Relaxed point defects in SrAl2Te4 (I422)

Each is one defect in a periodic cell, named by the atoms that it adds and removes. Nearby atoms may have rearranged, and its site needn't be the most stable one. Unless it was free, the lattice is the bulk crystal's, which may come from another functional.

One interstitial H atom (Al16HSr8Te32, charge +1), loosely relaxed in r2SCAN:
57
Lattice="0 0 13.4302 8.4022 -8.4022 6.7151 8.4022 8.4022 6.7151" pbc="T T T"
Al 4.183 0.017 3.355
Sr 4.345 4.202 3.547
Te 2.775 -1.417 5.05
Te 5.623 1.449 5.042
Al 8.191 -4.28 6.622
Al 4.205 0.003 6.743
Al 8.43 4.239 6.736
Te 6.905 -5.684 8.408
Te 9.97 -3.094 8.372
Te 5.707 -1.401 8.39
Te 2.782 1.434 8.434
Te 6.978 2.797 8.387
Te 9.85 5.671 8.416
H 9.336 -1.594 8.8
Sr 12.557 4.201 10.048
Sr 4.192 -4.163 10.087
Al 4.25 0.014 10.088
Al 12.605 -0.015 10.083
Al 8.405 4.223 10.082
Al 8.366 -4.406 10.164
Te 7.03 -2.78 11.711
Te 9.87 -5.702 11.825
Te 11.179 -1.454 11.767
Te 2.795 -1.402 11.763
Te 14.025 1.443 11.75
Te 5.658 1.472 11.759
Te 9.837 2.774 11.75
Te 6.965 5.649 11.764
Sr 0.011 -0.009 13.43
Al 12.597 0.014 13.444
Al 4.2 0.066 13.429
Al 8.413 4.217 13.434
Al 8.41 -4.209 13.452
Sr 8.413 0.032 13.455
Sr 8.393 8.384 13.472
Te 6.938 -5.618 15.117
Te 9.837 -2.756 15.114
Te 5.616 -1.4 15.091
Te 14.031 -1.421 15.119
Te 11.161 1.445 15.126
Te 2.769 1.504 15.129
Te 6.988 2.794 15.136
Te 9.866 5.658 15.097
Al 8.381 -4.174 16.772
Sr 12.619 -4.179 16.78
Al 12.594 0.011 16.804
Al 8.434 4.244 16.783
Te 6.931 -2.702 18.442
Te 9.788 -5.618 18.474
Te 11.142 -1.431 18.483
Te 14.016 1.446 18.494
Te 9.877 2.829 18.47
Te 7.018 5.685 18.483
Sr 8.364 0.159 19.94
Al 12.586 -0.004 20.162
Te 14.025 -1.449 21.827
Te 11.103 1.37 21.848

One interstitial H atom (Al16HSr8Te32, charge -1), loosely relaxed in r2SCAN:
57
Lattice="0 0 13.4302 8.4022 -8.4022 6.7151 8.4022 8.4022 6.7151" pbc="T T T"
Al 4.191 0.004 3.357
Te 2.771 -1.435 5.037
Te 5.658 1.423 5.019
Al 8.24 -4.556 6.643
Al 4.222 -0.005 6.706
Te 9.759 -2.948 8.293
Te 5.639 -1.439 8.399
Te 2.813 1.458 8.362
Te 7.007 2.783 8.38
Te 9.857 5.671 8.38
Te 6.807 -5.618 8.67
Sr 4.325 4.294 9.938
Sr 12.545 -4.194 10.039
Al 12.459 -0.066 10.044
Sr 4.174 -4.157 10.141
Al 8.354 -4.166 10.13
Al 4.223 0.037 10.062
Al 8.438 4.232 10.055
Te 2.754 -1.365 11.746
Te 5.693 1.43 11.743
Te 13.864 1.415 11.663
Te 6.998 5.683 11.734
Te 9.833 -5.618 11.776
Te 6.961 -2.731 11.843
Te 11.084 -1.489 11.765
Te 9.83 2.785 11.758
Sr 8.401 -8.361 13.433
Al 4.216 0.041 13.425
Al 12.524 -0.002 13.415
Al 8.393 4.228 13.424
Al 8.425 -4.185 13.477
Sr 8.385 0.011 13.46
Te 9.861 -2.71 15.105
Te 5.627 -1.422 15.107
Te 14.071 -1.321 15.08
Te 2.764 1.448 15.117
Te 11.135 1.454 15.123
Te 6.947 2.805 15.102
Te 9.811 5.673 15.108
Te 7.067 -5.646 15.197
Sr 4.213 -4.196 16.77
Al 12.613 0.053 16.801
Al 8.368 4.245 16.79
Al 8.57 -4.202 16.858
Te 10.285 -5.443 18.378
Te 11.162 -1.418 18.431
Te 9.805 2.792 18.443
Te 6.98 -2.856 18.472
Te 6.963 5.688 18.482
Te 13.991 1.457 18.565
H 7.707 -5.892 19.404
Sr 8.375 -8.045 19.889
Sr 8.394 -0.109 20.119
Al 8.418 4.253 20.139
Al 12.538 -0.021 20.163
Te 13.973 -1.463 21.824
Te 11.057 1.394 21.814

One interstitial H atom (Al42HSr21Te84, atomic moments summing to 0.5 μB), relaxed in r2SCAN:
148
Lattice="4.2011 -4.2011 -16.7878 -16.8043 0 -6.7151 -8.4022 16.8043 0" pbc="T T T"
Te -9.842 -2.761 -21.825
Te -15.376 2.757 -21.814
Te -14.037 6.947 -21.824
Te -19.569 9.851 -21.82
Te -14.118 -1.48 -21.637
Sr -8.426 0.007 -20.16
Sr -16.805 8.401 -20.15
Al -12.607 0.005 -20.1
Al -16.804 4.207 -20.144
Al -12.609 8.392 -20.15
Al -16.812 12.601 -20.145
Te -6.976 -2.762 -18.471
Te -2.773 -1.429 -18.472
Te -5.637 1.446 -18.473
Te -9.849 2.766 -18.486
Te -15.373 5.638 -18.462
Te -6.968 5.629 -18.478
Te -11.172 6.96 -18.469
Te -14.041 9.831 -18.471
Te -18.24 11.166 -18.462
Te -9.847 11.156 -18.464
Te -11.157 -1.432 -18.436
Te -14.019 1.473 -18.44
Al -12.599 0.008 -16.773
Al -4.204 0.008 -16.793
Al -16.807 4.207 -16.783
Sr -12.595 4.205 -16.783
Al -8.407 4.194 -16.803
Sr -4.198 4.21 -16.788
Al 0.002 4.194 -16.782
Al -12.603 8.402 -16.793
Al -4.198 8.424 -16.787
Sr -21.003 12.611 -16.781
Al -16.806 12.606 -16.787
Sr -12.615 12.608 -16.786
Al -8.424 12.591 -16.769
Te -1.447 -2.765 -15.102
Te -14.029 -1.435 -15.101
Te -5.642 -1.427 -15.115
Te -11.151 1.437 -15.108
Te -2.771 1.439 -15.107
Te -15.368 2.773 -15.111
Te -6.965 2.768 -15.124
Te -18.24 5.639 -15.1
Te -9.827 5.64 -15.121
Te -1.429 5.641 -15.112
Te -14.029 6.967 -15.107
Te -5.632 6.982 -15.112
Te -19.567 9.843 -15.107
Te -11.17 9.842 -15.119
Te -15.373 11.166 -15.109
Te -6.977 11.169 -15.099
Te -18.234 14.039 -15.101
Al -12.584 -0.002 -13.431
Sr -8.399 -0.004 -13.432
Al -4.209 0.004 -13.432
Sr -0.018 0.021 -13.386
Al -16.798 4.202 -13.427
Al -8.386 4.21 -13.442
Sr -16.804 8.407 -13.432
Al -12.599 8.414 -13.437
Sr -8.391 8.412 -13.439
Al -4.197 8.415 -13.43
Al -16.804 12.599 -13.426
Al -8.408 12.613 -13.418
Te -14.009 1.448 -11.767
Te -5.64 1.442 -11.753
Te -9.815 2.772 -11.76
Te -6.954 5.642 -11.76
Te -15.367 5.661 -11.765
Te -11.147 6.995 -11.762
Te -14.033 9.842 -11.754
Te -18.241 11.162 -11.75
Te 1.411 -2.76 -11.718
Te -11.162 -1.441 -11.746
Te -2.777 -1.432 -11.75
Te -1.445 2.783 -11.749
Te -19.57 6.97 -11.747
Te -2.764 6.976 -11.749
Te -5.635 9.844 -11.747
Te -9.843 11.166 -11.748
Te -15.37 14.03 -11.748
Sr -12.52 4.249 -10.16
Al -12.598 0.004 -10.075
Al -4.21 0.005 -10.071
Al -16.763 4.21 -10.079
Al -8.385 4.212 -10.078
Sr -4.197 4.211 -10.069
Al -12.597 8.41 -10.073
Al -4.197 8.41 -10.071
Sr -21.003 12.603 -10.066
Al -16.804 12.594 -10.07
Sr -12.607 12.599 -10.066
Al -8.415 12.588 -10.055
Te -15.205 2.81 -8.471
Te -11.164 1.441 -8.396
Te -2.767 1.432 -8.39
Te -6.96 2.775 -8.396
Te -18.242 5.581 -8.387
Te -9.819 5.652 -8.401
Te -14.028 6.958 -8.408
Te -5.63 6.975 -8.392
Te -19.556 9.815 -8.389
Te -11.169 9.841 -8.387
Te -15.378 11.147 -8.395
Te -6.968 11.165 -8.38
Te -18.242 14.024 -8.39
Te -9.844 14.038 -8.387
Te -22.443 15.377 -8.395
Te -14.045 15.364 -8.397
H -17.46 2.498 -7.474
Al -12.604 0.005 -6.717
Sr -8.407 -0.005 -6.719
Al -4.209 -0.003 -6.721
Sr 0.012 0.005 -6.714
Sr -16.82 0.06 -6.728
Al -16.92 4.008 -6.737
Al -8.4 4.205 -6.718
Sr -16.802 8.337 -6.705
Al -12.608 8.395 -6.722
Sr -8.397 8.409 -6.707
Al -4.197 8.409 -6.711
Al -16.808 12.584 -6.716
Al -8.405 12.608 -6.71
Te -15.418 5.521 -5.103
Te -5.647 1.44 -5.049
Te -9.842 2.776 -5.041
Te -1.408 2.758 -5.026
Te -6.965 5.641 -5.04
Te -11.174 6.962 -5.043
Te -14.057 9.814 -5.043
Te -5.63 9.842 -5.028
Te -9.839 11.169 -5.033
Te -15.371 14.021 -5.041
Te -6.97 14.043 -5.033
Te -19.575 15.37 -5.037
Te -11.183 15.366 -5.037
Al -4.238 -0.017 -3.377
Al -8.406 4.208 -3.362
Sr -4.196 4.215 -3.369
Al -12.606 8.396 -3.368
Al -4.202 8.4 -3.351
Sr -12.606 12.585 -3.361
Al -8.407 12.612 -3.354
Te -2.825 1.441 -1.684
Te -5.64 6.97 -1.674
Te -6.967 11.18 -1.676
Te -9.839 14.055 -1.68
